Relaxed structures from a DFT study of F in place of O at the 180° domain wall on (11-20) in R3c LiNbO3

They can include metastable forms and reference structures, such as a clean host or a free molecule. Learned potentials proposed many of the starting structures, and made any amorphous part.

The defect with the wall at one place (FLi44Nb44O131, charge +1), relaxed in r2SCAN+rVV10:
220
Lattice="9.2254 2.9541 0 -9.2254 5.9081 0 4.6119 1.4767 28.1051" pbc="T T T"
O -1.561 2.246 0.292
O 3.069 4.88 0.332
O -6.172 5.201 0.293
O -1.535 7.835 0.343
O 3.156 2.031 0.627
O -1.456 4.983 0.624
Nb -2.809 3.508 1.303
Nb 4.107 3.521 1.254
Li 0.202 3.554 1.324
Li 7.07 3.566 1.304
Nb -7.42 6.458 1.305
Li -4.418 6.513 1.331
Nb -0.497 6.461 1.265
Li 2.465 6.518 1.3
O 5.477 4.973 1.955
O 0.867 7.923 1.957
O 5.465 2.262 2.205
O 0.855 5.213 2.204
O 0.879 1.917 2.264
O -3.734 4.872 2.265
O -1.42 3.388 2.824
O -6.032 6.338 2.825
O 3.185 3.742 2.92
O -1.427 6.694 2.921
O 7.789 3.499 3.163
O 3.179 6.452 3.165
Nb -0.528 2.034 3.826
Li 2.49 2.068 3.81
Nb -5.136 4.984 3.833
Li -2.129 5.021 3.82
Nb 1.783 4.985 3.848
Li 4.766 4.981 3.841
Nb -2.835 7.943 3.842
Li 0.148 7.934 3.838
O 0.878 3.483 4.503
O -3.734 6.438 4.503
O 0.873 0.767 4.733
O -3.736 3.726 4.743
O 5.511 3.388 4.83
O 0.899 6.343 4.827
O 3.206 4.867 5.385
O -1.406 7.823 5.384
O -1.432 2.249 5.476
O -6.043 5.207 5.481
O 3.178 2.009 5.712
O -1.432 4.964 5.714
Nb -2.832 3.506 6.391
Li 0.179 3.55 6.399
Nb 4.081 3.507 6.38
Li 7.066 3.503 6.374
Nb -7.454 6.466 6.375
Li -4.426 6.503 6.388
Nb -0.532 6.466 6.377
Li 2.454 6.46 6.375
O 5.478 4.978 7.054
O 0.868 7.936 7.052
O 5.481 2.269 7.294
O 0.873 5.227 7.292
O 0.876 1.911 7.389
O -3.736 4.864 7.396
O -1.434 3.404 7.954
O 3.147 3.75 8.008
O -6.052 6.368 7.955
O -1.466 6.704 8.006
O 7.768 3.504 8.262
O 3.16 6.463 8.262
Nb -0.505 2.032 8.911
Li 2.484 2.101 8.891
Nb -5.132 5.009 8.896
Li 4.734 5.043 8.91
Li -2.113 5.052 8.878
Li 0.135 8.002 8.917
Nb 6.401 2.055 8.969
Nb 1.785 5.012 8.967
O 0.84 3.517 9.589
O -3.772 6.464 9.591
O 5.353 3.412 9.881
O 9.958 3.735 9.923
O 0.739 6.366 9.879
O 5.348 6.673 9.924
O 3.068 4.854 10.513
O -1.548 7.803 10.51
O 7.681 5.172 10.56
O 3.072 8.128 10.553
O 2.96 2.115 10.844
O -1.653 5.062 10.844
Nb -2.626 3.567 11.415
Li 1.329 3.55 11.536
Li 8.279 3.521 11.507
Nb 4.311 3.601 11.512
Nb -7.205 6.521 11.457
Li -3.299 6.504 11.546
Nb -0.306 6.547 11.512
Li 3.638 6.486 11.517
O 5.253 5.087 12.18
O 0.636 8.042 12.162
O 0.658 1.894 12.431
O -3.952 4.843 12.429
O 5.223 2.231 12.484
O 0.614 5.183 12.481
O 2.917 3.727 13.039
O -1.697 6.681 13.037
O -6.311 6.314 13.148
O -1.692 3.367 13.154
O 7.547 3.615 13.377
O 2.928 6.574 13.388
Li 3.629 2.092 14.02
Nb 6.632 2.129 14.039
Li -1.017 5.07 14.04
Nb 2.019 5.077 14.043
Nb 8.895 5.143 13.997
Li 1.324 8.02 14.015
Nb 4.338 8.034 14.044
Li 5.919 5.095 14.062
O 0.609 3.63 14.726
O -4.008 6.589 14.719
O 0.605 6.352 14.948
O 5.223 3.401 14.951
O 9.803 3.725 15.042
O 5.198 6.691 15.067
O 7.513 5.201 15.627
O 2.898 8.16 15.634
O 2.907 4.867 15.688
O -1.712 7.821 15.69
O 2.898 2.157 15.929
O -1.711 5.111 15.946
Nb 11.149 3.613 16.464
Li 1.323 3.614 16.626
Nb 4.332 3.592 16.604
Li 8.188 3.589 16.603
Nb -0.283 6.544 16.602
Li 3.631 6.523 16.588
Nb 6.637 6.54 16.607
Li -3.268 6.556 16.597
O 5.207 5.111 17.274
O 0.592 8.069 17.276
O 9.815 4.888 17.52
O 5.199 7.831 17.535
O 5.191 2.249 17.594
O 0.589 5.214 17.594
O 2.887 3.754 18.154
O -1.72 6.691 18.163
O 2.888 9.371 18.245
O 7.5 6.355 18.271
O 7.508 3.639 18.505
O 2.907 6.608 18.505
Nb 4.155 8.211 19.032
Li 3.596 2.218 19.163
Li 5.955 5.041 19.151
Li -1.018 5.076 19.167
Nb 2.02 5.084 19.173
Nb 8.942 5.079 19.17
Nb -2.589 8.023 19.17
Li 1.186 8.017 19.168
O 0.606 3.636 19.833
O -4.013 6.568 19.838
O 5.192 3.387 20.056
O 0.58 6.343 20.063
F 5.183 6.653 20.102
O 9.814 3.733 20.162
O 7.49 5.222 20.732
O 2.92 8.15 20.729
O 2.922 4.887 20.801
O -1.697 7.831 20.805
O 2.901 2.154 21.052
O -1.735 5.101 21.05
Li 1.329 3.571 21.734
Nb 4.336 3.578 21.729
Li 8.246 3.595 21.714
Li -3.294 6.512 21.72
Nb -0.284 6.529 21.737
Li 3.608 6.549 21.735
Nb 2.029 9.494 21.727
Nb 6.68 6.541 21.808
O 5.234 5.116 22.356
O 0.621 8.043 22.381
O 9.834 4.848 22.64
O 5.199 7.78 22.595
O 5.226 2.244 22.695
O 0.604 5.185 22.702
O 2.914 3.725 23.261
O -1.706 6.674 23.266
O 7.583 6.375 23.396
O 2.939 9.297 23.362
O 7.534 3.637 23.606
O 2.917 6.577 23.607
Li 3.661 2.125 24.271
Li 5.923 5.003 24.313
Nb 8.979 5.035 24.317
Li -0.928 5.102 24.292
Nb 2.037 5.065 24.283
Nb -2.571 8.029 24.279
Li 1.331 7.964 24.29
Nb 4.337 8.011 24.284
O 0.66 3.587 24.95
O -3.963 6.546 24.922
O 5.237 3.338 25.175
O 0.625 6.294 25.177
O 9.868 3.685 25.282
O 5.249 6.661 25.264
O 7.559 5.171 25.837
O 2.955 8.127 25.836
O 2.984 4.834 25.894
O -1.631 7.791 25.892
O 12.187 5.068 26.149
O 7.573 8.031 26.148
Li 1.375 3.515 26.818
Li 8.247 3.532 26.795
Li -3.245 6.472 26.806
Li 3.643 6.488 26.784
Nb 6.634 6.546 26.813
Nb 2.037 9.49 26.834
Nb 4.331 3.558 26.87
Nb -0.279 6.516 26.871
O 5.287 5.053 27.473
O 0.68 8.006 27.482
O 5.384 2.205 27.766
O 10.004 4.831 27.804
O 0.769 5.159 27.766
O 5.388 7.787 27.801

The defect with the wall at one place (FLi44Nb44O131, charge +1), relaxed in r2SCAN+rVV10:
220
Lattice="9.2254 2.9541 0 -9.2254 5.9081 0 4.6119 1.4767 28.1051" pbc="T T T"
O -1.576 2.275 0.296
O 3.044 4.908 0.336
O -6.188 5.229 0.296
O -1.567 7.862 0.338
O 3.136 2.059 0.625
O -1.477 5.013 0.621
Nb 4.089 3.552 1.237
Nb -0.523 6.503 1.238
Nb -2.829 3.528 1.287
Li 0.173 3.578 1.314
Li 7.05 3.596 1.288
Nb -7.438 6.479 1.292
Li -4.442 6.531 1.32
Li 2.442 6.548 1.292
O 5.463 4.994 1.954
O 0.851 7.945 1.953
O 5.439 2.279 2.207
O 0.828 5.232 2.206
O 0.862 1.942 2.26
O -3.75 4.893 2.265
O -1.439 3.417 2.822
O -6.05 6.363 2.825
O 3.179 3.772 2.926
O -1.432 6.726 2.925
O 7.764 3.523 3.158
O 3.158 6.473 3.168
Nb 6.379 2.049 3.821
Nb -0.546 2.062 3.805
Li 2.485 2.099 3.798
Nb -5.152 5.01 3.818
Nb 1.764 4.999 3.823
Li 4.756 4.991 3.829
Li -2.135 5.051 3.813
Li 0.138 7.938 3.818
O 0.877 3.491 4.497
O -3.73 6.447 4.495
O 0.852 0.764 4.71
O -3.752 3.73 4.744
O 5.504 3.393 4.841
O 0.891 6.351 4.834
O 3.192 4.886 5.403
O -1.419 7.843 5.4
O -1.424 2.271 5.47
O -6.027 5.235 5.483
O 3.173 2.022 5.716
O -1.435 4.98 5.727
Nb 1.739 0.592 6.344
Nb -2.847 3.526 6.378
Li 0.158 3.542 6.38
Nb 4.071 3.54 6.366
Li 7.079 3.548 6.37
Li -4.444 6.489 6.35
Nb -0.534 6.499 6.363
Li 2.473 6.509 6.374
O 0.897 7.932 7.046
O 5.509 4.962 7.055
O 5.486 2.228 7.301
O 0.891 5.209 7.294
O 0.873 1.921 7.361
O -3.725 4.856 7.407
O -1.42 3.399 7.957
O 3.21 3.737 8.037
O -6.061 6.389 7.961
O -1.401 6.691 8.037
O 7.796 3.489 8.284
O 3.219 6.457 8.291
Nb -0.54 2.058 8.931
Li 2.446 2.098 8.941
Li -2.091 5.034 8.924
Nb 1.78 5.018 8.928
Li 4.763 4.969 8.929
Nb -5.179 5.083 8.896
Nb -2.838 7.947 8.926
Li 0.171 7.961 8.935
O 0.906 3.487 9.592
O -3.7 6.393 9.599
O 10.116 3.725 9.847
F 5.523 6.609 9.846
O 5.515 3.374 9.936
O 0.898 6.342 9.938
O 3.22 4.875 10.507
O -1.41 7.811 10.511
O 7.803 5.21 10.588
O 3.219 8.151 10.583
O 3.197 2.015 10.829
O -1.43 4.958 10.822
Li 0.287 3.524 11.489
Nb 4.085 3.529 11.486
Li 7.088 3.513 11.471
Nb 11.002 3.526 11.494
Li -4.435 6.468 11.497
Nb -0.528 6.481 11.491
Li 2.502 6.489 11.49
Nb 6.559 6.465 11.724
O 5.52 4.974 12.153
O 0.895 7.912 12.158
O 5.508 2.252 12.407
O 0.893 5.196 12.412
O 0.896 1.917 12.48
O -3.718 4.868 12.461
O -6.014 6.34 13.048
O -1.395 3.412 13.107
O 3.2 3.724 13.147
O -1.41 6.679 13.152
O 7.802 3.498 13.372
O 3.197 6.439 13.389
Li 2.526 2.033 14.037
Nb -2.827 7.956 14.05
Nb 8.791 4.884 14.144
Li -2.139 5.043 14.129
Nb 1.785 4.987 14.059
Li 4.78 5.023 14.082
Li 0.209 7.921 14.059
Nb 4.076 7.95 14.059
O 0.878 3.493 14.725
O -3.728 6.45 14.708
O 10.109 3.724 14.952
O 5.506 6.713 14.957
O 5.5 3.388 15.061
O 0.891 6.336 15.067
O 3.195 4.88 15.618
O -1.418 7.839 15.619
O 7.767 5.217 15.677
O 3.152 8.182 15.682
O 3.162 2.027 15.923
O -1.441 4.983 15.954
Nb 4.107 3.516 16.596
Li 0.143 3.602 16.601
Li 7.08 3.56 16.573
Li -4.415 6.537 16.584
Nb -0.499 6.483 16.6
Li 2.493 6.515 16.557
Nb 6.4 6.502 16.648
Nb 11.072 3.549 16.722
O 5.46 4.997 17.258
O 0.852 7.962 17.263
O 9.963 4.896 17.54
O 5.353 2.261 17.589
O 0.747 5.224 17.595
O 5.345 7.846 17.554
O 3.067 3.704 18.224
O 7.687 6.332 18.184
O -1.544 6.659 18.227
O 3.073 9.315 18.192
O 7.58 3.598 18.516
O 2.967 6.564 18.515
Nb 2.02 5.064 19.141
Nb -2.592 8.015 19.145
Li 3.696 2.08 19.205
Li -0.94 5.021 19.19
Li 5.944 5.008 19.214
Nb 8.925 5.082 19.197
Li 1.304 7.965 19.238
Nb 4.336 7.999 19.225
O 0.657 3.609 19.841
O -3.962 6.554 19.843
O 5.272 3.361 20.095
O 9.857 3.71 20.148
O 0.66 6.315 20.1
O 5.253 6.645 20.149
O 7.549 5.202 20.719
O 2.934 8.157 20.708
O 2.944 4.848 20.81
O -1.675 7.796 20.812
O 2.944 2.136 21.051
O -1.672 5.084 21.052
Li 1.358 3.608 21.734
Nb 4.342 3.604 21.733
Li 8.247 3.565 21.709
Nb 11.254 3.611 21.718
Li 3.622 6.517 21.726
Li -3.256 6.559 21.737
Nb -0.272 6.552 21.736
Nb 6.657 6.555 21.741
O 5.25 5.102 22.395
O 0.632 8.055 22.39
O 9.856 4.861 22.629
O 5.24 7.809 22.622
O 5.218 2.244 22.718
O 0.604 5.194 22.721
O 2.914 3.725 23.273
O -1.701 6.678 23.275
O 7.558 6.349 23.376
O 2.938 9.295 23.359
O 7.547 3.631 23.6
O 2.931 6.582 23.602
Li 3.662 2.133 24.265
Nb 6.645 2.13 24.265
Li 5.934 5.038 24.3
Li -0.946 5.092 24.273
Nb 2.033 5.08 24.269
Nb 8.955 5.074 24.286
Li 1.328 7.993 24.289
Nb 4.336 8.035 24.277
O 0.641 3.607 24.945
O -3.976 6.565 24.938
O 5.24 3.365 25.182
O 0.627 6.32 25.182
O 9.848 3.718 25.279
O 5.233 6.678 25.276
O 7.548 5.192 25.838
O 2.936 8.148 25.837
O 2.965 4.85 25.898
O -1.648 7.805 25.897
O 12.174 5.092 26.147
O 7.561 8.048 26.146
Li 1.359 3.544 26.809
Li 8.227 3.554 26.782
Nb 11.235 3.605 26.805
Li -3.257 6.499 26.806
Li 3.619 6.508 26.777
Nb 6.619 6.563 26.801
Nb 4.318 3.589 26.855
Nb -0.296 6.547 26.853
O 5.272 5.078 27.477
O 0.66 8.033 27.48
O 5.36 2.227 27.766
O 9.986 4.862 27.809
O 0.744 5.182 27.764
O 5.372 7.816 27.808

The defect with the wall at one place (FLi44Nb44O131, charge +1), relaxed in r2SCAN+rVV10:
220
Lattice="9.2254 2.9541 0 -9.2254 5.9081 0 4.6119 1.4767 28.1051" pbc="T T T"
O -1.573 2.261 0.297
O 3.051 4.894 0.338
O -6.186 5.216 0.296
O -1.562 7.849 0.338
O 3.137 2.044 0.624
O -1.474 4.998 0.626
Nb 4.094 3.532 1.243
Nb -0.519 6.488 1.243
Nb -2.819 3.511 1.298
Li 0.18 3.566 1.323
Li 7.054 3.577 1.294
Nb -7.438 6.469 1.292
Li -4.43 6.521 1.318
Li 2.44 6.533 1.29
O 5.463 4.982 1.957
O 0.85 7.938 1.957
O 5.444 2.27 2.208
O 0.831 5.225 2.206
O 0.861 1.927 2.268
O -3.751 4.883 2.268
O -1.436 3.399 2.828
O -6.051 6.361 2.826
O 3.172 3.76 2.921
O -1.442 6.713 2.921
O 7.772 3.513 3.166
O 3.154 6.472 3.158
Nb -0.538 2.043 3.823
Li 2.471 2.086 3.811
Nb -5.158 5.006 3.811
Li -2.135 5.04 3.798
Nb 1.767 4.995 3.83
Li 4.743 4.98 3.826
Nb -2.846 7.943 3.833
Li 0.136 7.94 3.836
O 0.869 3.493 4.5
O -3.748 6.444 4.505
O 0.858 0.78 4.747
O -3.764 3.724 4.727
O 5.502 3.397 4.831
O 0.886 6.349 4.833
O 3.196 4.882 5.383
O -1.419 7.831 5.386
O -1.44 2.272 5.483
O -6.056 5.218 5.476
O 3.166 2.022 5.716
O -1.454 4.974 5.707
Nb -2.862 3.522 6.355
Nb 4.075 3.524 6.363
Li 7.055 3.517 6.362
Li 0.183 3.562 6.368
Nb -7.454 6.462 6.381
Li -4.446 6.51 6.394
Nb -0.542 6.471 6.366
Li 2.441 6.467 6.369
O 5.472 4.994 7.053
O 0.855 7.94 7.054
O 5.473 2.28 7.295
O 0.856 5.227 7.296
O 0.862 1.922 7.394
O -3.753 4.873 7.39
O -1.458 3.444 7.956
O 3.143 3.765 8.003
O -6.06 6.367 7.962
O -1.47 6.719 8.008
O 7.756 3.53 8.258
O 3.142 6.47 8.267
Nb -0.545 2.09 8.861
Li 2.506 2.118 8.855
Nb -5.126 4.995 8.908
Li -2.148 5.076 8.894
Li 4.739 5.051 8.917
Li 0.088 7.981 8.891
Nb 6.391 2.06 8.96
Nb 1.784 5.005 8.962
O 0.835 3.506 9.589
O -3.776 6.476 9.591
O 5.347 3.417 9.882
O 9.951 3.703 9.89
O 0.734 6.368 9.879
O 5.334 6.696 9.934
O 3.06 4.851 10.509
O 7.685 5.184 10.546
O -1.545 7.816 10.51
O 3.066 8.137 10.574
O 2.941 2.114 10.84
O -1.663 5.077 10.854
Nb 1.924 0.623 11.344
Li 8.188 3.538 11.521
Nb -2.6 3.564 11.46
Nb 4.304 3.591 11.511
Li -3.276 6.503 11.536
Li 3.666 6.473 11.505
Nb -0.303 6.551 11.506
Li 1.316 3.559 11.552
O 5.253 5.082 12.169
O 0.651 8.044 12.181
O 0.645 1.884 12.418
O 5.216 2.226 12.484
O -3.966 4.839 12.453
O 0.615 5.195 12.481
O 2.908 3.743 13.032
O -1.696 6.685 13.038
O -1.696 3.357 13.148
O -6.293 6.393 13.151
O 7.536 3.614 13.395
O 2.943 6.585 13.394
Nb 4.179 8.199 13.933
Li 3.601 2.195 14.047
Li -1.021 5.043 14.038
Li 5.986 5.048 14.032
Nb 2.017 5.09 14.054
Nb 8.95 5.079 14.05
Nb -2.593 8.022 14.056
Li 1.213 8.026 14.072
O 0.62 3.626 14.718
O -3.986 6.554 14.74
O 5.212 3.383 14.942
O 0.601 6.339 14.949
F 5.201 6.628 15
O 9.819 3.727 15.057
O 7.507 5.208 15.624
O 2.933 8.135 15.618
O 2.92 4.87 15.686
O -1.695 7.815 15.691
O 2.916 2.148 15.939
O -1.719 5.09 15.936
Li 1.337 3.572 16.615
Nb 4.341 3.575 16.613
Li 8.253 3.583 16.598
Li -3.283 6.513 16.608
Nb -0.279 6.524 16.62
Li 3.606 6.534 16.629
Nb 2.036 9.486 16.607
Nb 6.688 6.529 16.689
O 5.232 5.116 17.241
O 0.618 8.041 17.263
O 9.845 4.854 17.525
O 5.209 7.783 17.478
O 5.229 2.248 17.584
O 0.606 5.187 17.591
O 2.923 3.723 18.16
O -1.698 6.671 18.164
O 2.927 9.291 18.245
O 7.574 6.369 18.284
O 7.53 3.638 18.501
O 2.911 6.579 18.504
Li 3.646 2.1 19.166
Li 5.935 5.021 19.194
Nb 8.989 5.024 19.195
Li -0.943 5.08 19.192
Nb 2.041 5.051 19.176
Nb -2.567 8.016 19.171
Li 1.345 7.979 19.165
Nb 4.351 7.996 19.165
O 0.637 3.603 19.836
O -3.986 6.564 19.805
O 5.221 3.367 20.064
O 0.607 6.321 20.066
O 5.239 6.663 20.139
O 9.857 3.684 20.156
O 7.545 5.188 20.728
O 2.942 8.144 20.727
O 2.939 4.865 20.805
O -1.677 7.82 20.803
O 2.922 2.135 21.055
O -1.693 5.096 21.056
Li 1.351 3.557 21.74
Nb 4.351 3.567 21.735
Li 8.265 3.57 21.736
Li -3.266 6.513 21.727
Nb -0.26 6.524 21.737
Li 3.659 6.527 21.725
Nb 6.665 6.528 21.727
Nb 2.06 9.475 21.734
O 5.245 5.087 22.378
O 0.637 8.039 22.387
O 9.847 4.836 22.63
O 5.232 7.793 22.629
O 5.231 2.221 22.701
O 0.618 5.176 22.702
O 2.92 3.718 23.266
O -1.692 6.673 23.266
O 7.558 6.34 23.371
O 2.947 9.294 23.379
O 7.541 3.621 23.606
O 2.93 6.574 23.605
Li 3.662 2.124 24.278
Li 5.939 5.023 24.292
Li -0.952 5.076 24.277
Nb 2.041 5.068 24.275
Nb 8.959 5.061 24.282
Nb -2.571 8.02 24.277
Li 1.325 7.977 24.299
Nb 4.348 8.014 24.285
O 0.647 3.598 24.938
O -3.964 6.551 24.939
O 5.238 3.347 25.177
O 0.626 6.3 25.179
O 9.85 3.707 25.281
O 5.238 6.659 25.281
O 7.552 5.179 25.841
O 2.94 8.133 25.842
O 2.974 4.84 25.898
O -1.638 7.793 25.898
O 12.175 5.082 26.15
O 7.564 8.035 26.15
Li 1.358 3.525 26.812
Li 8.243 3.542 26.783
Li -3.252 6.478 26.81
Li 3.629 6.497 26.786
Nb 6.628 6.544 26.809
Nb 2.014 9.499 26.807
Nb 4.322 3.573 26.858
Nb -0.288 6.523 26.861
O 5.277 5.061 27.481
O 0.664 8.016 27.48
O 5.363 2.212 27.764
O 9.987 4.846 27.81
O 0.753 5.166 27.768
O 5.374 7.801 27.809

The defect with the wall at one place (FLi44Nb44O131, charge +1), relaxed in r2SCAN+rVV10:
220
Lattice="9.2254 2.9541 0 -9.2254 5.9081 0 4.6119 1.4767 28.1051" pbc="T T T"
O -1.57 2.259 0.293
O 3.047 4.897 0.341
O -6.183 5.213 0.293
O -1.566 7.851 0.341
O 3.138 2.046 0.624
O -1.474 5 0.625
Nb 4.091 3.537 1.242
Nb -0.522 6.493 1.241
Nb -2.82 3.517 1.303
Li 0.172 3.565 1.322
Li 7.054 3.582 1.294
Nb -7.435 6.472 1.3
Li -4.439 6.52 1.32
Li 2.44 6.537 1.292
O 5.465 4.98 1.955
O 0.853 7.935 1.955
O 5.438 2.268 2.21
O 0.825 5.223 2.209
O 0.863 1.928 2.26
O -3.749 4.883 2.259
O -1.433 3.399 2.821
O -6.047 6.357 2.82
O 3.175 3.763 2.928
O -1.439 6.717 2.927
O 7.767 3.509 3.167
O 3.151 6.465 3.163
Nb -0.542 2.041 3.826
Li 2.477 2.084 3.812
Nb -5.16 5 3.821
Li -2.133 5.038 3.803
Nb 1.761 4.993 3.826
Li 4.753 4.982 3.824
Nb -2.852 7.944 3.828
Li 0.144 7.939 3.829
O 0.871 3.489 4.499
O -3.745 6.442 4.501
O 0.86 0.772 4.731
O -3.758 3.722 4.72
O 5.494 3.39 4.843
O 0.88 6.342 4.843
O 3.184 4.887 5.405
O -1.43 7.839 5.405
O -1.44 2.271 5.47
O -6.052 5.22 5.467
O 3.171 2.026 5.723
O -1.447 4.98 5.714
Nb 1.749 0.583 6.384
Nb -2.874 3.543 6.369
Li 0.144 3.544 6.37
Nb 4.067 3.541 6.366
Li 7.058 3.549 6.362
Li -4.479 6.496 6.386
Nb -0.55 6.491 6.366
Li 2.445 6.502 6.372
O 5.484 4.983 7.054
O 0.871 7.929 7.051
O 5.475 2.257 7.306
O 0.863 5.207 7.309
O 0.867 1.931 7.368
O -3.753 4.882 7.368
O -1.444 3.428 7.933
O -6.046 6.353 7.943
O 3.178 3.74 8.042
O -1.432 6.696 8.041
O 7.768 3.513 8.259
O 3.164 6.455 8.281
Nb -0.584 2.083 8.905
Li 2.464 2.065 8.894
Nb -5.163 5.004 8.932
Li -2.184 5.014 8.935
Nb 1.772 4.981 8.933
Nb -2.84 7.952 8.93
Li 0.138 7.956 8.916
Li 4.784 5.031 8.954
O 0.854 3.49 9.605
O -3.75 6.459 9.599
O 10.057 3.724 9.809
O 0.876 6.349 9.949
O 5.467 6.719 9.861
O 5.483 3.391 9.959
O 3.172 4.884 10.514
O -1.433 7.848 10.511
O 7.742 5.235 10.553
O 3.146 8.209 10.587
O 3.131 2.031 10.813
O -1.468 4.991 10.822
Li 7.099 3.575 11.44
Nb 10.949 3.558 11.424
Li -4.448 6.544 11.432
Nb -0.502 6.469 11.446
Li 2.483 6.526 11.444
Nb 4.098 3.517 11.463
Li 0.126 3.583 11.478
Nb 6.378 6.497 11.537
O 0.851 7.973 12.15
O 5.446 4.996 12.155
O 0.73 1.931 12.425
O 5.321 2.251 12.493
O -3.899 4.879 12.468
O 0.738 5.231 12.479
O -1.544 3.376 13.067
O 3.052 3.72 13.103
O -6.156 6.416 13.096
O -1.541 6.66 13.106
O 7.564 3.593 13.408
O 2.975 6.566 13.411
Nb 2.012 5.063 14.026
Nb -2.591 7.987 14.017
Nb 4.152 8.178 13.992
Li 3.693 2.179 14.091
Li -0.963 5.021 14.073
Li 5.973 4.967 14.082
Nb 8.921 5.083 14.076
Li 1.11 7.965 14.097
O 0.651 3.605 14.728
O -3.956 6.526 14.747
O 5.255 3.351 14.98
O 9.841 3.709 15.038
O 0.638 6.304 14.988
F 5.24 6.594 14.982
O 7.521 5.213 15.599
O 2.942 8.131 15.61
O 2.934 4.846 15.698
O -1.684 7.788 15.697
O 2.939 2.131 15.939
O -1.698 5.072 15.937
Li 1.352 3.606 16.621
Nb 4.34 3.589 16.616
Li 8.224 3.558 16.59
Nb 11.246 3.601 16.615
Li -3.271 6.542 16.613
Nb -0.285 6.537 16.628
Li 3.568 6.512 16.638
Nb 6.684 6.542 16.699
O 5.249 5.115 17.25
O 0.625 8.044 17.271
O 9.854 4.854 17.517
O 5.218 7.779 17.47
O 5.22 2.25 17.606
O 0.598 5.19 17.614
O 2.919 3.716 18.171
O -1.704 6.663 18.174
O 2.932 9.282 18.236
O 7.581 6.366 18.28
O 7.535 3.635 18.499
O 2.915 6.575 18.507
Li 3.656 2.1 19.162
Nb 2.038 5.049 19.177
Li 5.938 5.015 19.199
Nb 8.989 5.019 19.202
Li -0.933 5.082 19.192
Nb -2.571 8.017 19.17
Li 1.35 7.972 19.168
Nb 4.352 7.994 19.168
O 0.637 3.594 19.842
O -3.987 6.557 19.81
O 5.225 3.368 20.072
O 0.609 6.321 20.074
O 5.244 6.66 20.135
O 9.863 3.68 20.151
O 7.549 5.186 20.725
O 2.946 8.143 20.724
O 2.935 4.863 20.811
O -1.681 7.819 20.806
O 2.924 2.131 21.055
O -1.691 5.092 21.055
Li 1.352 3.56 21.746
Nb 4.348 3.568 21.739
Li 8.26 3.566 21.741
Li -3.264 6.516 21.731
Nb -0.262 6.525 21.741
Li 3.655 6.523 21.727
Nb 6.666 6.529 21.729
Nb 2.063 9.475 21.737
O 5.247 5.088 22.378
O 0.638 8.041 22.387
O 9.848 4.834 22.629
O 5.235 7.791 22.629
O 5.227 2.222 22.704
O 0.615 5.177 22.705
O 2.917 3.718 23.267
O -1.695 6.673 23.266
O 7.561 6.339 23.37
O 2.951 9.294 23.379
O 7.541 3.622 23.608
O 2.931 6.575 23.606
Li 3.664 2.127 24.281
Li 5.937 5.018 24.294
Li -0.949 5.08 24.279
Nb 2.041 5.07 24.28
Nb 8.96 5.06 24.283
Nb -2.573 8.022 24.281
Li 1.323 7.973 24.3
Nb 4.349 8.012 24.286
O 0.649 3.594 24.939
O -3.962 6.547 24.942
O 5.237 3.344 25.178
O 0.626 6.298 25.178
O 9.851 3.705 25.281
O 5.24 6.656 25.281
O 7.554 5.179 25.842
O 2.942 8.132 25.844
O 2.977 4.839 25.897
O -1.635 7.792 25.897
O 12.175 5.08 26.15
O 7.563 8.033 26.15
Li 1.363 3.524 26.814
Li 8.242 3.54 26.785
Li -3.248 6.477 26.814
Li 3.629 6.494 26.787
Nb 6.626 6.543 26.807
Nb 2.012 9.497 26.806
Nb 4.324 3.568 26.866
Nb -0.288 6.52 26.867
O 5.278 5.061 27.48
O 0.665 8.015 27.48
O 5.369 2.209 27.764
O 9.985 4.846 27.811
O 0.757 5.163 27.765
O 5.372 7.8 27.81
